Relaxed crystal structures

Ge3Se4 (P-1), relaxed in r2SCAN+rVV10:
{"group": "P-1", "cell": {"a": 6.954, "b": 7.133, "c": 8.415, "alpha": 105.93, "beta": 93.31, "gamma": 115.19}, "sites": [["Ge", "2i", 0.6706, 0.3628, 0.1671], ["Ge", "2i", 0.6151, 0.9221, 0.3441], ["Ge", "2i", 0.2167, 0.4238, 0.3886], ["Se", "2i", 0.3615, 0.1632, 0.2649], ["Se", "2i", 0.8611, 0.1448, 0.1783], ["Se", "2i", 0.8824, 0.727, 0.3632], ["Se", "2i", 0.322, 0.6139, 0.1067]]}

ScGeSe (P-3m1), relaxed in r2SCAN+rVV10:
{"group": "P-3m1", "cell": {"a": 3.887, "c": 10.653}, "sites": [["Sc", "2c", 0, 0, 0.2292], ["Ge", "2d", "1/3", "2/3", 0.05], ["Se", "2d", "1/3", "2/3", 0.6475]]}

ScGeSe (R-3m), relaxed in r2SCAN+rVV10:
{"group": "R-3m", "cell": {"a": 3.91, "c": 31.852}, "sites": [["Sc", "6c", 0, 0, 0.4109], ["Ge", "6c", 0, 0, 0.3158], ["Se", "6c", 0, 0, 0.1175]]}
